Relaxed surfaces of Ta4C3 (C2/m)

Miller indices refer to the conventional cell with roughly a = 10.3 Å, b = 3.1 Å, c = 5.4 Å, beta = 100.0°. A slab's termination, or an adsorbate's site, needn't be the most stable one. Unless it was free, the lattice is the bulk crystal's, which may come from another functional.

A (31-1) slab (15 C and 20 Ta atoms), relaxed in r2SCAN:
35
Lattice="6.2493 0 0 -3.0894 6.2416 0 0 0 23.8261" pbc="T T F"
C 0.007 0.019 7.333
C 3.142 3.104 7.384
C 0.035 3.163 7.388
Ta 1.505 1.621 7.595
Ta 4.767 1.63 7.625
Ta -1.611 4.625 7.589
Ta 1.659 4.654 7.602
Ta 0.003 0.021 9.736
C 1.57 1.565 9.689
Ta -0.005 3.122 9.668
C -1.553 4.723 9.682
C 1.584 4.652 9.694
Ta 0.023 6.233 9.74
Ta 3.137 3.13 9.753
Ta 1.609 4.714 11.846
C 3.117 0.04 11.896
Ta 1.566 1.564 11.914
C 3.141 3.128 11.913
Ta -1.532 4.691 11.912
C 3.166 6.215 11.93
Ta 4.674 1.541 11.98
Ta 0.01 0.022 14.086
C 1.586 1.532 14.144
C 4.699 1.603 14.132
Ta 3.145 3.125 14.074
C -1.537 4.69 14.137
Ta 0.03 6.234 14.09
Ta 0.038 3.133 14.158
Ta 1.644 1.63 16.237
Ta 4.624 1.601 16.224
Ta -1.471 4.634 16.231
Ta 1.515 4.625 16.201
C -0.002 3.092 16.438
C 3.141 3.151 16.442
C 0.027 6.236 16.493

A (001) slab (9 C and 12 Ta atoms), relaxed in r2SCAN:
21
Lattice="3.133 0 0 -1.5665 5.1824 0 0 0 29.4937" pbc="T T F"
Ta 1.567 4.281 7.601
C 0 2.921 8.035
Ta 1.567 1.537 8.76
C 0 0.051 9.406
Ta 0 3.827 10.145
C 1.567 2.366 10.724
Ta 0 0.99 11.375
Ta 1.567 3.219 12.767
C 0 1.89 13.431
Ta 1.566 0.446 14.11
C 1.567 4.213 14.747
Ta 0 2.798 15.384
C 1.566 1.354 16.063
Ta 0 0.025 16.726
Ta 1.566 2.253 18.119
C 0 0.878 18.769
Ta 0 4.599 19.349
C 1.566 3.193 20.087
Ta 0 1.707 20.734
C 1.566 0.322 21.459
Ta 1.566 4.145 21.892

A (101) slab (15 C and 20 Ta atoms), relaxed in r2SCAN:
35
Lattice="3.133 0 0 0 12.5206 0 0 0 23.7603" pbc="T T F"
C 1.567 7.818 7.33
C 1.567 1.651 7.435
C 1.567 10.989 7.364
Ta 0 3.089 7.578
Ta 0 6.422 7.561
Ta 0 9.448 7.593
Ta 0 12.497 7.58
C 0 3.145 9.65
Ta 1.567 1.572 9.716
Ta 1.567 4.716 9.724
C 0 6.306 9.667
Ta 1.567 7.85 9.696
Ta 1.567 10.982 9.71
C 0 12.504 9.653
Ta 0 6.279 11.819
Ta 0 3.178 11.873
C 1.567 4.695 11.865
C 1.567 7.829 11.88
Ta 0 9.379 11.941
C 1.567 10.964 11.895
Ta 0 12.481 11.888
Ta 1.567 1.566 14.044
Ta 1.567 10.942 14.036
C 0 3.154 14.107
Ta 1.567 4.677 14.05
Ta 1.567 7.808 14.064
C 0 9.352 14.093
C 0 12.514 14.111
Ta 0 0.049 16.182
Ta 0 3.162 16.18
Ta 0 6.21 16.167
Ta 0 9.237 16.199
C 1.567 1.487 16.325
C 1.567 4.669 16.396
C 1.567 7.841 16.43

A (201) slab (12 C and 16 Ta atoms), relaxed in r2SCAN:
28
Lattice="3.133 0 0 -1.5665 8.1329 0 0 0 27.5792" pbc="T T F"
Ta 1.568 4.088 7.652
C 0.001 5.486 7.747
Ta 1.567 6.929 8.419
C 1.567 0.34 8.573
Ta 0 1.735 9.093
C 1.567 3.34 9.594
Ta 0 4.818 10.031
Ta 0 7.856 10.843
C 0 1.191 11.191
Ta 1.567 2.703 11.627
C 0 4.197 12.121
Ta 1.566 5.698 12.563
C 0 7.251 12.955
Ta -0.001 0.56 13.346
Ta 0.001 3.653 14.234
C 1.566 5.095 14.624
Ta 0 6.648 15.016
C 0 0.016 15.458
Ta 1.566 1.51 15.952
C 0 3.022 16.389
Ta 1.566 4.49 16.737
Ta 1.566 7.528 17.548
C 1.566 0.872 17.985
Ta 0 2.478 18.487
C 1.566 3.873 19.006
Ta -0.001 5.417 19.161
C 1.566 6.86 19.832
Ta 1.565 0.125 19.927
